Relaxed point defects in Zn2SiO4 (Pbca)

Each is one defect in a periodic cell, named by the atoms that it adds and removes. Nearby atoms may have rearranged, and its site needn't be the most stable one. Unless it was free, the lattice is the bulk crystal's, which may come from another functional.

Ag in place of one Zn atom (AgO64Si16Zn31, charge -1), relaxed in r2SCAN:
112
Lattice="-6.1081 0 -9.6776 -6.1081 0 9.6776 -6.1081 10.9046 0" pbc="T T T"
Si -11.372 9.559 -8.501
Zn -9.489 7.165 -7.795
O -9.797 5.283 -7.458
O -11.168 8.23 -7.542
O -11.621 10.782 -7.44
O -7.119 2.73 -6.897
Zn -8.794 1.724 -6.615
Si -6.922 4.085 -5.977
Zn -10.077 4.727 -5.624
Zn -11.269 10.187 -5.622
O -13.121 9.81 -5.068
O -5.62 3.955 -5.01
O -8.229 4.363 -5.04
O -9.608 9.425 -5.016
O -10.054 6.519 -4.656
O -12.681 6.921 -4.714
O -5.187 1.068 -4.623
O -8.689 1.472 -4.648
Zn -7.034 0.682 -4.063
Zn -8.194 6.138 -4.032
Si -9.99 1.344 -3.673
Si -3.893 1.369 -3.682
Si -11.376 6.8 -3.745
Zn -11.891 3.668 -3.099
Zn -9.5 9.168 -3.053
Zn -5.745 3.776 -2.976
O -10.191 2.702 -2.756
O -4.086 2.717 -2.751
O -11.178 8.152 -2.824
O -11.647 5.561 -2.707
O -9.741 0.129 -2.607
O -3.646 0.147 -2.617
O -5.687 5.643 -2.642
O -6.703 0.12 -2.234
O -8.659 5.616 -2.206
O -14.17 8.136 -2.157
O -7.14 2.69 -2.086
O -8.15 8.173 -2.061
Zn -8.809 3.71 -1.79
Zn -12.513 9.146 -1.801
Zn -6.434 9.137 -1.771
Si -6.95 1.336 -1.163
Si -14.35 6.831 -1.144
Si -8.46 6.842 -1.132
Zn -11.266 5.993 -0.876
Zn -10.105 0.702 -0.78
Zn -3.987 0.701 -0.787
Ag -5.253 6.739 -0.555
O -13.024 6.478 -0.274
O -8.25 1.054 -0.224
O -2.144 1.088 -0.215
O -5.654 1.424 -0.184
O -11.76 1.488 -0.18
O -9.817 7.025 -0.247
O -7.342 6.576 -0.009
O -15.458 7.136 -0.037
O -8.686 3.944 0.175
O -2.576 3.96 0.206
O -5.21 4.177 0.224
O -11.294 4.301 0.225
O -12.666 9.394 0.173
O -6.567 9.434 0.2
O -10.068 9.837 0.221
O -16.195 9.855 0.227
Zn -6.973 4.756 0.688
Zn -13.145 4.762 0.788
Zn -14.33 10.166 0.769
Zn -8.222 10.216 0.781
Si -9.977 4.068 1.157
Si -3.91 4.054 1.152
Si -11.369 9.542 1.156
Zn -9.486 7.173 1.71
Zn -11.863 1.752 1.793
Zn -5.746 1.757 1.772
O -10.169 2.723 2.093
O -4.048 2.707 2.116
O -11.155 8.206 2.096
O -9.763 5.305 2.208
O -11.628 10.762 2.219
O -12.809 5.299 2.621
O -6.704 5.28 2.577
O -14.672 10.743 2.603
O -8.553 10.754 2.613
O -8.14 8.185 2.733
O -7.132 2.711 2.766
O -14.209 8.193 2.782
Zn -8.8 1.714 3.048
Zn -12.525 7.187 3.028
Zn -6.472 7.157 2.981
Si -6.94 4.084 3.657
Si -14.414 9.545 3.688
Si -8.314 9.528 3.67
Zn -10.088 4.77 4.057
Zn -11.267 10.202 4.051
O -5.632 3.941 4.627
O -8.23 4.379 4.611
O -9.612 9.419 4.647
O -13.12 9.848 4.623
O -8.694 1.488 5.025
O -12.696 6.972 4.975
O -5.187 1.068 5.073
O -10.085 6.506 5.089
Zn -7.044 0.689 5.634
Zn -8.216 6.152 5.649
Si -11.417 6.813 5.99
Zn -9.476 9.147 6.615
O -11.199 8.23 6.82
O -6.708 0.134 7.468
O -8.597 5.616 7.487
O -7.156 2.714 7.593
Zn -8.85 3.742 7.925
Si -6.952 1.363 8.522

Ag in place of one Zn atom (AgO64Si16Zn31, charge +1), loosely relaxed in r2SCAN:
112
Lattice="-6.1081 0 -9.6776 -6.1081 0 9.6776 -6.1081 10.9046 0" pbc="T T T"
Si -11.379 9.501 -8.644
O -11.241 7.957 -7.98
Zn -9.378 7.136 -7.787
O -11.596 10.612 -7.472
O -9.768 5.292 -7.443
O -7.082 2.709 -6.851
Zn -8.802 1.74 -6.637
Si -6.94 4.075 -5.933
Zn -10.114 4.714 -5.613
Zn -11.285 10.233 -5.589
O -13.129 9.837 -5.056
O -8.271 4.359 -5.04
O -9.633 9.416 -5.049
O -5.67 4.027 -4.899
O -8.698 1.504 -4.669
O -10.078 6.541 -4.674
O -12.67 6.955 -4.728
O -5.199 1.111 -4.645
Zn -7.049 0.729 -4.062
Zn -8.241 6.152 -4.093
Si -10.004 1.382 -3.703
Si -3.906 1.407 -3.693
Si -11.377 6.84 -3.736
Zn -11.904 3.734 -3.075
Zn -9.516 9.21 -3.075
Zn -5.729 3.851 -2.888
O -10.217 2.733 -2.78
O -4.091 2.754 -2.758
O -11.181 8.191 -2.812
O -11.634 5.624 -2.665
O -9.746 0.172 -2.632
O -3.662 0.18 -2.631
O -5.512 5.751 -2.4
O -8.616 5.605 -2.256
O -6.698 0.182 -2.23
O -14.191 8.161 -2.128
O -8.15 8.179 -2.099
O -7.122 2.768 -2.034
Zn -6.498 9.256 -1.907
Zn -8.842 3.711 -1.813
Zn -12.524 9.202 -1.807
Si -14.341 6.8 -1.223
Si -8.422 6.832 -1.211
Si -6.939 1.388 -1.147
Zn -10.094 0.724 -0.805
Zn -3.998 0.697 -0.784
Zn -11.275 6.052 -0.819
Ag -5.28 6.694 -0.386
O -8.248 1.094 -0.22
O -2.149 1.093 -0.223
O -11.76 1.451 -0.153
O -5.641 1.49 -0.165
O -13.083 6.526 -0.231
O -9.694 6.957 -0.206
O -7.22 6.496 -0.132
O -15.555 6.92 -0.129
O -6.591 9.43 0.083
O -16.171 9.808 0.14
O -8.753 3.954 0.164
O -2.587 3.974 0.196
O -11.336 4.342 0.23
O -5.201 4.341 0.223
O -12.678 9.405 0.168
O -10.08 9.815 0.21
Zn -7.044 4.568 0.756
Zn -13.165 4.753 0.831
Zn -14.325 10.219 0.751
Zn -8.231 10.216 0.757
Si -10.034 4.068 1.17
Si -3.898 4.078 1.158
Si -11.379 9.52 1.152
Zn -11.869 1.654 1.823
Zn -5.741 1.704 1.815
Zn -9.505 7.168 1.783
O -10.217 2.714 2.092
O -4.075 2.729 2.092
O -11.18 8.168 2.08
O -9.792 5.293 2.234
O -11.625 10.728 2.23
O -6.722 5.279 2.557
O -14.668 10.744 2.592
O -8.532 10.768 2.593
O -7.146 2.73 2.723
O -12.808 5.294 2.666
O -8.114 8.2 2.718
O -14.188 8.178 2.809
Zn -8.819 1.724 3.027
Zn -6.473 7.148 2.977
Zn -12.493 7.17 3.123
Si -6.966 4.085 3.651
Si -8.305 9.549 3.661
Si -14.415 9.557 3.688
Zn -10.131 4.764 4.087
Zn -11.27 10.205 4.07
O -5.674 3.961 4.637
O -8.263 4.385 4.586
O -9.61 9.408 4.632
O -13.133 9.85 4.643
O -5.189 1.093 5.027
O -8.713 1.52 5.003
O -10.093 6.514 5.142
O -12.669 6.943 5.097
Zn -7.045 0.761 5.583
Zn -8.205 6.156 5.576
Si -11.369 6.876 6.085
Zn -9.445 9.209 6.607
O -11.164 8.28 6.912
O -6.714 0.22 7.416
O -8.51 5.589 7.415
O -7.128 2.764 7.635
Zn -8.827 3.733 7.91
Si -6.951 1.395 8.53

Ag in place of one Zn atom (AgO128Si32Zn63, atomic moments summing to 0.9 μB), relaxed in r2SCAN:
224
Lattice="0 10.9046 -9.6776 0 -10.9046 -9.6776 -12.2162 0 -9.6776" pbc="T T T"
Zn -11.886 1.72 -27.228
O -11.623 -0.177 -26.807
Zn -11.274 -0.679 -24.961
O -9.627 -1.484 -24.373
O -11.76 3.977 -24.314
O -11.304 1.089 -23.975
O -8.707 1.499 -24.007
Zn -7.056 0.716 -23.397
Si -11.38 -4.085 -23.052
Si -10.01 1.382 -23.03
Zn -9.503 -1.723 -22.397
Zn -11.854 3.796 -22.298
O -11.184 -2.73 -22.131
O -10.2 2.729 -22.1
O -11.628 -5.3 -21.982
O -9.763 0.158 -21.967
O -3.651 0.155 -21.965
O -11.699 5.672 -21.889
O -6.705 0.15 -21.572
O -8.142 -2.733 -21.423
O -7.146 2.72 -21.427
Zn -6.454 -1.734 -21.142
Zn -8.835 3.733 -21.123
Si -8.354 -4.085 -20.503
Si -6.95 1.368 -20.504
Zn -11.28 -4.778 -20.143
Zn -10.101 0.694 -20.129
Zn -3.997 0.7 -20.131
Ag -11.374 6.658 -19.819
O -7.068 -4.377 -19.55
O -8.251 1.081 -19.568
O -2.143 1.08 -19.569
O -11.759 -9.426 -19.524
O -9.653 -3.964 -19.528
O -11.755 1.471 -19.527
O -5.648 1.488 -19.529
O -9.403 7.013 -19.448
O -8.718 -6.946 -19.163
O -6.569 -1.489 -19.173
O -8.689 3.977 -19.158
O -11.314 -6.54 -19.122
O -10.076 -1.085 -19.132
O -3.967 -1.074 -19.136
O -11.312 4.313 -19.12
O -5.17 4.35 -19.14
Zn -7.073 -6.158 -18.554
Zn -8.222 -0.697 -18.575
Zn -2.116 -0.699 -18.581
Zn -7.022 4.763 -18.597
Si -10.016 -6.822 -18.182
Si -11.377 -1.37 -18.194
Si -5.267 -1.364 -18.199
Si -10.005 4.08 -18.194
Si -3.878 4.078 -18.192
Si -11.375 9.534 -18.217
Zn -9.506 -3.728 -17.554
Zn -3.397 -3.721 -17.583
Zn -11.865 1.733 -17.558
Zn -5.765 1.735 -17.561
Zn -9.444 7.165 -17.477
O -11.192 8.131 -17.356
O -10.208 -8.179 -17.263
O -11.185 -2.721 -17.267
O -5.071 -2.709 -17.265
O -10.179 2.726 -17.259
O -4.077 2.728 -17.269
O -9.766 -5.609 -17.11
O -3.662 -5.599 -17.147
O -11.623 -0.154 -17.125
O -5.513 -0.146 -17.132
O -9.774 5.296 -17.115
O -3.639 5.3 -17.128
O -6.706 5.308 -16.752
O -6.708 -5.6 -16.734
O -8.561 -0.152 -16.742
O -2.447 -0.145 -16.748
O -7.147 -8.168 -16.588
O -8.13 -2.724 -16.595
O -2.018 -2.714 -16.613
O -7.135 2.737 -16.598
O -1.018 2.729 -16.559
O -8.101 8.201 -16.567
Zn -8.828 -9.167 -16.298
Zn -6.443 -3.718 -16.308
Zn -8.812 1.729 -16.306
Zn -2.709 1.734 -16.299
Zn -6.423 7.183 -16.306
Si -6.953 -6.814 -15.664
Si -8.317 -1.369 -15.675
Si -2.204 -1.363 -15.681
Si -6.948 4.091 -15.679
Si -8.317 9.558 -15.658
Si -0.83 4.085 -15.634
Zn -10.116 -6.14 -15.265
Zn -4 -6.148 -15.311
Zn -11.274 -0.696 -15.29
Zn -5.159 -0.699 -15.305
Zn -10.104 4.732 -15.286
Zn -3.99 4.755 -15.294
O -5.647 -6.94 -14.695
O -8.254 -6.526 -14.728
O -2.148 -6.537 -14.743
O -9.618 -1.486 -14.698
O -3.504 -1.484 -14.704
O -7.014 -1.086 -14.74
O -0.907 -1.077 -14.739
O -11.764 3.96 -14.696
O -5.646 3.967 -14.704
O -8.246 4.372 -14.737
O -2.147 4.372 -14.719
O -7.023 9.85 -14.718
O -0.463 -3.969 -14.356
O -5.201 -9.812 -14.288
O -3.956 -4.368 -14.318
O -6.562 -3.969 -14.34
O -11.297 1.082 -14.295
O -5.195 1.072 -14.302
O -8.693 1.488 -14.334
O -2.593 1.483 -14.333
O -10.076 6.529 -14.309
O -3.982 6.534 -14.303
O -6.586 6.944 -14.343
O -10.09 -4.384 -14.242
Zn -2.112 -4.764 -13.743
Zn -8.22 -4.749 -13.727
Zn -7.045 0.686 -13.739
Zn -0.938 0.705 -13.733
Zn -8.23 6.142 -13.732
Zn -2.121 6.153 -13.735
Si -3.896 -9.532 -13.355
Si -5.253 -4.088 -13.374
Si -9.995 1.367 -13.359
Si -3.897 1.356 -13.361
Si -5.285 6.816 -13.368
Si -11.397 -4.073 -13.314
Zn -5.775 -7.189 -12.725
Zn -9.471 -1.727 -12.729
Zn -3.372 -1.732 -12.734
Zn -11.881 3.72 -12.727
Zn -5.777 3.71 -12.736
Zn -3.424 9.18 -12.731
O -11.186 -2.675 -12.455
O -4.086 -8.181 -12.428
O -5.049 -2.737 -12.449
O -10.196 2.72 -12.435
O -4.098 2.709 -12.442
O -5.094 8.168 -12.445
O -5.483 -5.311 -12.311
O -3.649 0.144 -12.29
O -9.745 0.154 -12.289
O -5.558 5.597 -12.309
O -8.528 -5.301 -11.886
O -2.448 -5.3 -11.902
O -6.696 0.156 -11.903
O -0.595 0.155 -11.904
O -8.593 5.605 -11.897
O -2.556 5.608 -11.912
O -8.07 -2.741 -11.805
O -2.002 -2.734 -11.763
O -7.146 2.722 -11.75
O -1.033 -8.178 -11.747
O -1.032 2.727 -11.737
O -2.062 8.175 -11.741
Zn -2.717 -7.179 -11.459
Zn -6.407 -1.719 -11.48
Zn -0.328 -1.725 -11.469
Zn -8.829 3.722 -11.457
Zn -2.724 3.712 -11.482
Si -8.212 -4.081 -10.852
Si -0.843 -9.533 -10.827
Si -2.189 -4.084 -10.835
Si -6.947 1.367 -10.83
Si -0.84 1.366 -10.828
Si -2.353 6.823 -10.846
Zn -5.085 -4.795 -10.485
Zn -10.102 0.707 -10.461
Zn -3.993 0.695 -10.456
Zn -5.253 6.118 -10.469
O -6.903 -4.377 -9.937
O -0.896 -4.374 -9.891
O -3.482 -3.961 -9.851
O -8.249 1.081 -9.894
O -2.142 1.075 -9.893
O -5.646 1.483 -9.853
O -3.655 6.982 -9.885
O -1.158 6.498 -9.789
O -2.573 -6.943 -9.487
O -6.57 -1.487 -9.502
O -0.461 -1.491 -9.497
O -10.078 -1.073 -9.471
O -3.968 -1.08 -9.459
O -2.624 3.945 -9.511
O -5.227 4.355 -9.455
O -0.462 9.403 -9.518
Zn -0.938 -6.137 -8.868
Zn -8.222 -0.695 -8.899
Zn -2.113 -0.697 -8.897
Zn -0.925 4.654 -8.926
Si -5.27 -1.367 -8.523
Si -3.916 4.081 -8.527
Zn -3.385 -3.72 -7.882
Zn -5.778 1.73 -7.881
O -5.066 -2.717 -7.6
O -4.1 2.734 -7.59
O -5.522 -0.152 -7.452
O -2.467 -0.151 -7.064
O -8.569 -0.145 -7.063
O -0.608 5.281 -7.085
O -0.585 -5.605 -7.032
O -2.019 -2.718 -6.907
O -1.036 2.722 -6.918
Zn -0.358 7.156 -6.658
Zn -0.336 -3.718 -6.607
Zn -2.724 1.73 -6.633
Si -2.218 -1.362 -5.99
Si -0.846 4.081 -6.001
Zn -5.172 -0.676 -5.615
O -0.918 -1.068 -5.052
O -3.524 -1.48 -5.019
O -2.598 1.493 -4.659
O -0.472 -3.944 -4.639
Zn -0.94 0.715 -4.069
O -0.603 0.167 -2.232
Zn -0.377 -1.712 -1.835

Rh in place of one Si atom (O64RhSi15Zn32, charge -1), loosely relaxed in r2SCAN:
112
Lattice="-6.1081 0 -9.6776 -6.1081 0 9.6776 -6.1081 10.9046 0" pbc="T T T"
Si -11.384 9.562 -8.519
Zn -9.467 7.18 -7.863
O -11.162 8.194 -7.627
O -9.698 5.294 -7.417
O -11.629 10.76 -7.429
O -7.129 2.763 -6.908
Zn -8.827 1.778 -6.632
Si -6.857 4.111 -5.983
Zn -11.309 10.217 -5.594
Zn -9.927 4.853 -5.53
O -5.532 3.929 -5.045
O -8.093 4.415 -4.966
O -9.65 9.428 -5.016
O -13.16 9.847 -5.031
O -12.501 6.97 -4.751
O -8.736 1.502 -4.663
O -5.232 1.089 -4.612
O -9.882 6.548 -4.493
Zn -7.087 0.718 -4.04
Zn -7.865 6.158 -3.817
Si -10.036 1.347 -3.69
Si -3.922 1.388 -3.696
Si -11.267 6.81 -3.693
Zn -11.875 3.693 -3.108
Zn -5.774 3.769 -3.019
Zn -9.527 9.191 -3.038
O -4.096 2.749 -2.78
O -10.216 2.69 -2.745
O -11.671 5.581 -2.677
O -11.173 8.148 -2.732
O -9.808 0.124 -2.628
O -3.66 0.18 -2.622
O -5.944 5.572 -2.437
O -6.696 0.125 -2.228
O -7.179 2.669 -2.143
O -8.715 5.645 -2.111
O -14.283 8.216 -2.088
O -8.235 8.202 -1.97
Zn -8.818 3.73 -1.836
Zn -12.578 9.144 -1.816
Zn -6.542 9.18 -1.772
Si -6.965 1.351 -1.179
Si -14.542 6.845 -1.227
Si -8.449 6.855 -1.034
Zn -10.127 0.7 -0.794
Zn -4.005 0.719 -0.785
Zn -11.296 6.1 -0.83
Zn -5.313 6.395 -0.768
O -13.202 6.399 -0.426
O -8.26 1.054 -0.24
O -2.167 1.115 -0.204
O -11.783 1.499 -0.197
O -5.665 1.515 -0.209
O -7.171 6.598 -0.054
O -15.734 6.92 -0.132
O -9.759 6.959 -0.071
O -8.681 3.881 0.136
O -2.614 4.029 0.122
O -11.306 4.338 0.208
O -5.21 4.471 0.243
O -12.685 9.372 0.17
O -6.597 9.471 0.214
O -16.194 9.855 0.225
O -10.094 9.86 0.211
Zn -13.163 4.773 0.783
Zn -7.073 4.76 0.766
Zn -14.327 10.194 0.762
Zn -8.256 10.223 0.811
Si -9.985 4.009 1.104
Si -3.9 4.138 1.136
Si -11.384 9.53 1.146
Zn -11.905 1.721 1.783
Zn -5.732 1.734 1.761
O -10.18 2.645 2.013
O -4.061 2.741 2.007
Zn -9.547 7.103 1.988
O -11.18 8.21 2.098
O -9.668 5.176 2.187
O -11.655 10.756 2.205
O -12.761 5.32 2.605
O -6.696 5.289 2.614
O -14.685 10.727 2.599
O -8.6 10.788 2.642
O -8.118 8.244 2.747
O -7.091 2.703 2.77
O -14.219 8.171 2.793
Zn -8.79 1.709 3.016
Zn -6.456 7.194 2.951
Zn -12.488 7.201 3.149
Si -6.836 4.057 3.677
Si -14.448 9.529 3.691
Si -8.351 9.564 3.709
Zn -9.955 4.641 4.035
Zn -11.314 10.191 4.04
O -9.713 6.585 4.458
O -5.496 3.962 4.604
O -13.162 9.857 4.634
O -8.096 4.289 4.691
O -9.659 9.446 4.685
O -5.232 1.084 5.049
O -8.736 1.497 4.993
O -12.494 7.08 5.043
Zn -8.057 6.189 5.443
Zn -7.084 0.712 5.613
Rh -10.856 6.626 6.049
Zn -9.703 9.101 6.675
O -8.912 5.764 7.248
O -6.763 0.172 7.452
O -11.178 8.04 7.48
O -7.175 2.76 7.59
Zn -8.851 3.814 7.832
Si -6.988 1.397 8.518

Rh in place of one Si atom (O64RhSi15Zn32, charge +1), loosely relaxed in r2SCAN:
112
Lattice="-6.1081 0 -9.6776 -6.1081 0 9.6776 -6.1081 10.9046 0" pbc="T T T"
Si -11.408 9.547 -8.535
Zn -9.548 7.206 -7.847
O -11.227 8.191 -7.611
O -11.644 10.768 -7.465
O -9.702 5.315 -7.442
O -7.008 2.765 -6.741
Zn -8.76 1.775 -6.602
Si -6.925 4.2 -5.952
Zn -10.084 4.74 -5.636
Zn -11.304 10.236 -5.63
O -13.144 9.826 -5.062
O -8.231 4.428 -5.023
O -9.654 9.444 -5.02
O -5.626 4.394 -4.891
O -10.123 6.547 -4.67
O -12.698 6.958 -4.683
O -5.212 1.144 -4.619
O -8.697 1.484 -4.642
Zn -7.063 0.663 -4.037
Zn -8.345 6.2 -4.035
Si -10.003 1.319 -3.678
Si -3.874 1.351 -3.707
Si -11.404 6.82 -3.708
Zn -11.85 3.678 -3.054
Zn -5.776 3.523 -2.977
Zn -9.524 9.168 -3.048
O -4.04 2.712 -2.786
O -11.19 8.145 -2.758
O -10.2 2.655 -2.724
O -11.655 5.583 -2.658
O -9.773 0.076 -2.635
O -3.645 0.143 -2.632
O -5.567 5.379 -2.381
O -6.686 0.106 -2.219
O -8.553 5.571 -2.222
O -7.199 2.631 -2.096
O -14.251 8.129 -2.109
O -8.144 8.132 -2.122
Zn -8.837 3.687 -1.794
Zn -12.584 9.133 -1.803
Zn -6.459 9.133 -1.833
Si -14.445 6.806 -1.152
Si -8.342 6.806 -1.16
Si -6.965 1.302 -1.141
Zn -10.118 0.651 -0.807
Zn -3.992 0.686 -0.796
Zn -11.288 6.143 -0.829
Zn -5.189 6.331 -0.688
O -8.267 1.034 -0.212
O -2.144 1.086 -0.227
O -11.747 1.484 -0.157
O -5.646 1.491 -0.198
O -13.124 6.515 -0.243
O -7.059 6.544 -0.191
O -9.655 6.937 -0.214
O -15.702 6.955 -0.132
O -8.675 3.933 0.17
O -2.56 3.954 0.192
O -11.283 4.361 0.194
O -5.164 4.42 0.234
O -12.693 9.404 0.169
O -6.593 9.42 0.157
O -16.207 9.8 0.209
O -10.076 9.825 0.205
Zn -13.128 4.746 0.753
Zn -7.023 4.734 0.776
Zn -14.359 10.162 0.78
Zn -8.228 10.228 0.79
Si -9.977 4.112 1.128
Si -11.386 9.553 1.131
Si -3.864 4.11 1.16
Zn -9.496 7.231 1.742
Zn -5.709 1.738 1.776
Zn -11.834 1.757 1.816
O -4.041 2.754 2.09
O -11.188 8.199 2.056
O -10.183 2.825 2.164
O -9.717 5.348 2.167
O -11.636 10.76 2.204
O -12.8 5.336 2.583
O -6.678 5.298 2.616
O -14.716 10.77 2.593
O -8.576 10.792 2.623
O -7.099 2.732 2.73
O -14.279 8.233 2.741
O -8.145 8.225 2.724
Zn -12.63 7.229 2.876
Zn -8.769 1.733 3.011
Zn -6.494 7.194 3.022
Si -6.883 4.065 3.668
Si -14.459 9.581 3.685
Si -8.342 9.558 3.677
Zn -9.952 4.615 3.93
Zn -11.293 10.22 4.038
O -8.177 4.314 4.636
O -9.653 9.398 4.639
O -13.151 9.864 4.604
O -5.596 3.938 4.654
O -9.885 6.486 4.924
O -12.905 7.132 4.93
O -8.691 1.474 4.99
O -5.194 1.076 5.051
Zn -7.038 0.709 5.636
Zn -8.101 6.043 5.692
Rh -11.455 6.43 5.837
Zn -9.581 9.072 6.599
O -11.172 7.975 7.054
O -6.682 0.127 7.462
O -8.635 5.578 7.471
O -7.124 2.691 7.589
Zn -8.797 3.683 7.917
Si -6.933 1.345 8.532

Rh in place of one Si atom (O64RhSi15Zn32, charge +3), loosely relaxed in r2SCAN:
112
Lattice="-6.1081 0 -9.6776 -6.1081 0 9.6776 -6.1081 10.9046 0" pbc="T T T"
Si -11.384 9.561 -8.502
Zn -9.602 7.186 -7.824
O -11.229 8.212 -7.568
O -9.73 5.303 -7.443
O -11.604 10.786 -7.437
O -7.013 2.779 -6.718
Zn -8.763 1.781 -6.582
Si -6.959 4.229 -5.961
Zn -10.145 4.733 -5.643
Zn -11.266 10.224 -5.609
O -8.269 4.461 -5.04
O -9.611 9.426 -5.006
O -13.111 9.844 -5.046
O -5.668 4.47 -4.886
O -10.18 6.553 -4.678
O -5.174 1.153 -4.634
O -8.687 1.492 -4.623
O -12.749 6.977 -4.637
Zn -7.025 0.702 -4.045
Zn -8.434 6.171 -4.026
Si -9.991 1.324 -3.661
Si -3.844 1.363 -3.712
Si -11.437 6.842 -3.683
Zn -5.75 3.575 -2.981
Zn -11.833 3.698 -3.015
Zn -9.524 9.187 -3.02
O -4.018 2.752 -2.829
O -10.195 2.656 -2.71
O -11.19 8.17 -2.747
O -9.762 0.081 -2.611
O -3.62 0.17 -2.622
O -11.67 5.609 -2.622
O -5.498 5.482 -2.423
O -6.675 0.142 -2.222
O -8.528 5.556 -2.22
O -7.155 2.685 -2.075
O -8.114 8.116 -2.132
O -14.252 8.154 -2.052
Zn -8.833 3.675 -1.766
Zn -12.571 9.175 -1.803
Zn -6.494 9.166 -1.764
Si -8.327 6.792 -1.16
Si -6.935 1.338 -1.138
Si -14.447 6.821 -1.105
Zn -10.092 0.676 -0.781
Zn -3.958 0.724 -0.789
Zn -11.299 6.165 -0.795
Zn -5.194 6.237 -0.608
O -8.241 1.06 -0.208
O -2.112 1.098 -0.206
O -5.619 1.502 -0.187
O -7.049 6.517 -0.186
O -9.639 6.945 -0.216
O -11.721 1.497 -0.129
O -13.145 6.537 -0.146
O -15.74 6.971 -0.129
O -8.691 3.932 0.196
O -2.588 3.932 0.189
O -11.285 4.366 0.202
O -5.187 4.385 0.247
O -12.663 9.424 0.172
O -6.57 9.43 0.186
O -16.178 9.819 0.245
O -10.035 9.859 0.184
Zn -13.132 4.648 0.724
Zn -7.045 4.702 0.823
Zn -14.326 10.19 0.776
Zn -8.204 10.252 0.818
Si -11.338 9.589 1.112
Si -9.987 4.131 1.153
Si -3.878 4.085 1.174
Zn -9.44 7.239 1.742
Zn -5.717 1.74 1.79
Zn -11.836 1.764 1.85
O -11.135 8.22 2.013
O -4.05 2.75 2.123
O -10.189 2.864 2.233
O -9.745 5.377 2.187
O -11.596 10.768 2.211
Zn -12.674 7.2 2.388
O -12.832 5.328 2.544
O -6.685 5.3 2.647
O -14.616 10.741 2.622
O -8.56 10.804 2.646
O -7.118 2.738 2.727
O -14.282 8.181 2.736
O -8.106 8.244 2.718
Zn -8.768 1.705 3.013
Zn -6.482 7.191 3.07
Si -6.911 4.057 3.685
Si -14.423 9.519 3.692
Si -8.301 9.563 3.686
Zn -10.002 4.52 3.906
Zn -11.236 10.198 4.021
O -8.228 4.31 4.635
O -13.091 9.765 4.623
O -5.638 3.925 4.687
O -9.608 9.374 4.654
O -12.943 7.114 4.921
O -8.642 1.44 4.995
O -9.923 6.477 4.993
O -5.178 1.036 5.064
Zn -7.008 0.665 5.639
Zn -8.1 5.98 5.72
Rh -11.513 6.559 5.808
Zn -9.498 9.112 6.607
O -11.214 8.092 6.913
O -6.647 0.143 7.477
O -8.603 5.589 7.514
O -7.105 2.707 7.615
Zn -8.787 3.679 7.916
Si -6.903 1.366 8.554

Rh in place of one Si atom (O64RhSi15Zn32, charge -3), loosely relaxed in r2SCAN:
112
Lattice="-6.1081 0 -9.6776 -6.1081 0 9.6776 -6.1081 10.9046 0" pbc="T T T"
Si -11.412 9.524 -8.493
Zn -9.499 7.175 -7.81
O -11.213 8.177 -7.558
O -9.738 5.292 -7.391
O -11.643 10.743 -7.426
O -7.135 2.689 -6.894
Zn -8.841 1.737 -6.644
Si -6.929 4.057 -5.97
Zn -10.063 4.73 -5.564
Zn -11.257 10.184 -5.611
O -5.592 3.885 -5.058
O -13.12 9.837 -5.067
O -8.218 4.304 -4.994
O -9.602 9.398 -5.029
O -8.708 1.473 -4.666
O -5.175 1.066 -4.635
O -10.123 6.484 -4.598
O -12.738 6.889 -4.584
Zn -7.041 0.723 -4.091
Zn -8.192 6.166 -3.984
Si -10 1.307 -3.681
Si -3.89 1.352 -3.679
Si -11.412 6.77 -3.652
Zn -5.727 3.778 -3.065
Zn -9.487 9.126 -3.064
Zn -11.879 3.714 -3.022
O -11.19 8.156 -2.772
O -9.764 0.058 -2.652
O -10.192 2.656 -2.734
O -4.083 2.663 -2.701
O -3.648 0.118 -2.637
O -5.381 5.546 -2.592
O -11.565 5.571 -2.548
O -6.653 0.176 -2.269
O -7.138 2.707 -2.159
O -8.623 5.638 -2.154
O -14.179 8.182 -1.919
O -8.224 8.236 -1.912
Zn -8.798 3.729 -1.842
Zn -6.477 9.141 -1.815
Zn -12.538 9.198 -1.823
Si -6.96 1.377 -1.199
Si -8.345 6.836 -1.058
Si -14.325 6.8 -1.04
Zn -5.13 6.41 -0.91
Zn -10.129 0.622 -0.832
Zn -4.013 0.775 -0.827
Zn -11.217 6.132 -0.718
O -8.276 1.06 -0.298
O -2.161 1.09 -0.23
O -11.771 1.441 -0.203
O -5.679 1.548 -0.202
O -7.006 6.552 -0.185
O -13.019 6.554 -0.094
O -15.623 6.862 -0.063
O -9.612 6.909 -0.038
O -8.609 3.882 0.125
O -12.699 9.574 0.114
O -10.108 9.914 0.135
O -2.556 3.944 0.222
O -11.243 4.311 0.227
O -5.158 4.425 0.228
O -6.6 9.438 0.211
O -16.214 9.815 0.259
Zn -8.277 10.174 0.746
Zn -13.107 4.741 0.806
Zn -6.999 4.808 0.772
Zn -14.371 10.199 0.787
Si -9.91 3.977 1.112
Si -11.398 9.626 1.087
Si -3.879 4.126 1.166
Zn -11.895 1.707 1.774
Zn -5.791 1.811 1.774
O -11.258 8.274 1.934
O -10.156 2.583 1.952
Zn -9.661 7.099 2.042
O -4.088 2.752 2.078
O -9.558 5.107 2.201
O -11.6 10.84 2.18
O -12.86 5.265 2.634
O -6.663 5.306 2.644
O -14.719 10.785 2.61
O -8.549 10.773 2.585
O -14.219 8.265 2.662
O -7.147 2.759 2.805
O -8.133 8.214 2.758
Zn -8.82 1.752 3.069
Zn -6.496 7.179 3.126
Zn -12.534 7.186 3.183
Si -6.96 4.122 3.735
Si -14.416 9.551 3.656
Si -8.32 9.565 3.672
O -10.646 6.782 3.815
Zn -11.285 10.186 3.996
Zn -10.073 4.886 4.115
O -9.619 9.516 4.647
O -13.13 9.947 4.559
O -5.638 3.953 4.691
O -8.242 4.39 4.686
O -5.19 1.085 5.045
O -8.701 1.514 5.03
O -12.986 7.253 5.077
Zn -7.032 0.741 5.609
Zn -8.484 6.351 5.733
Rh -10.901 6.904 5.72
Zn -9.556 8.951 6.638
O -6.743 0.13 7.437
O -11.1 8.071 7.475
O -7.153 2.694 7.585
O -8.329 5.567 7.578
Zn -8.84 3.756 7.897
Si -6.97 1.343 8.508
